Relaxed crystal structures

KSmF4 (Pnma), relaxed in r2SCAN0:
{"group": "Pnma", "cell": {"a": 6.126, "b": 3.661, "c": 15.407}, "sites": [["K", "4c", 0.2221, 0.25, 0.2027], ["Sm", "4c", 0.2514, 0.25, 0.9401], ["F", "4c", 0.0041, 0.25, 0.0579], ["F", "4c", 0.0912, 0.25, 0.8082], ["F", "4c", 0.1042, 0.25, 0.3671], ["F", "4c", 0.1356, 0.25, 0.5361]]}

KLaF4 (Pnma), relaxed in r2SCAN0:
{"group": "Pnma", "cell": {"a": 6.282, "b": 3.83, "c": 15.589}, "sites": [["K", "4c", 0.2215, 0.25, 0.2028], ["La", "4c", 0.2515, 0.25, 0.9372], ["F", "4c", 0.0052, 0.25, 0.0599], ["F", "4c", 0.087, 0.25, 0.8029], ["F", "4c", 0.1016, 0.25, 0.3634], ["F", "4c", 0.1377, 0.25, 0.5362]]}

NaLuF4 (P3), relaxed in r2SCAN0:
{"group": "P3", "cell": {"a": 5.873, "c": 6.885}, "sites": [["Lu", "1a", 0, 0, 0], ["Lu", "1a", 0, 0, 0.5103], ["Lu", "1c", "2/3", "1/3", 0.25], ["Na", "1c", "2/3", "1/3", 0.7486], ["Na", "1b", "1/3", "2/3", 0.3504], ["Na", "1b", "1/3", "2/3", 0.8541], ["F", "3d", 0.642, 0.048, 0.0211], ["F", "3d", 0.6452, 0.052, 0.4829], ["F", "3d", 0.7348, 0.7539, 0.2532], ["F", "3d", 0.7344, 0.7667, 0.7542]]}

LiYF4 (P4/nbm), relaxed in r2SCAN0:
{"group": "P4/nbm", "origin": 2, "cell": {"a": 5.271, "c": 4.988}, "sites": [["Li", "2c", 0.75, 0.25, 0], ["Y", "2b", 0.25, 0.25, 0.5], ["F", "8m", 0.066, 0.934, 0.2617]]}

NaYF4 (P3), relaxed in r2SCAN0:
{"group": "P3", "cell": {"a": 5.921, "c": 7.025}, "sites": [["Y", "1a", 0, 0, 0], ["Y", "1a", 0, 0, 0.5115], ["Y", "1c", "2/3", "1/3", 0.2497], ["Na", "1c", "2/3", "1/3", 0.748], ["Na", "1b", "1/3", "2/3", 0.3512], ["Na", "1b", "1/3", "2/3", 0.8533], ["F", "3d", 0.6393, 0.0458, 0.0204], ["F", "3d", 0.6423, 0.0499, 0.4834], ["F", "3d", 0.7341, 0.754, 0.2539], ["F", "3d", 0.7333, 0.7642, 0.7549]]}

LiYF4 (P3), relaxed in r2SCAN0:
{"group": "P3", "cell": {"a": 5.625, "c": 7.197}, "sites": [["Y", "1a", 0, 0, 0], ["Y", "1a", 0, 0, 0.5196], ["Y", "1c", "2/3", "1/3", 0.256], ["Li", "1c", "2/3", "1/3", 0.8142], ["Li", "1b", "1/3", "2/3", 0.381], ["Li", "1b", "1/3", "2/3", 0.8437], ["F", "3d", 0.6279, 0.0442, 0.0124], ["F", "3d", 0.6181, 0.0246, 0.4835], ["F", "3d", 0.7234, 0.7549, 0.2553], ["F", "3d", 0.7156, 0.7467, 0.7597]]}

NaAcF4 (P3), relaxed in r2SCAN0:
{"group": "P3", "cell": {"a": 6.202, "c": 7.977}, "sites": [["Ac", "1a", 0, 0, 0], ["Ac", "1a", 0, 0, 0.5194], ["Ac", "1c", "2/3", "1/3", 0.2484], ["Na", "1c", "2/3", "1/3", 0.7486], ["Na", "1b", "1/3", "2/3", 0.3645], ["Na", "1b", "1/3", "2/3", 0.8554], ["F", "3d", 0.6182, 0.0333, 0.0148], ["F", "3d", 0.6209, 0.0375, 0.4856], ["F", "3d", 0.7249, 0.7618, 0.2589], ["F", "3d", 0.7246, 0.7463, 0.7593]]}
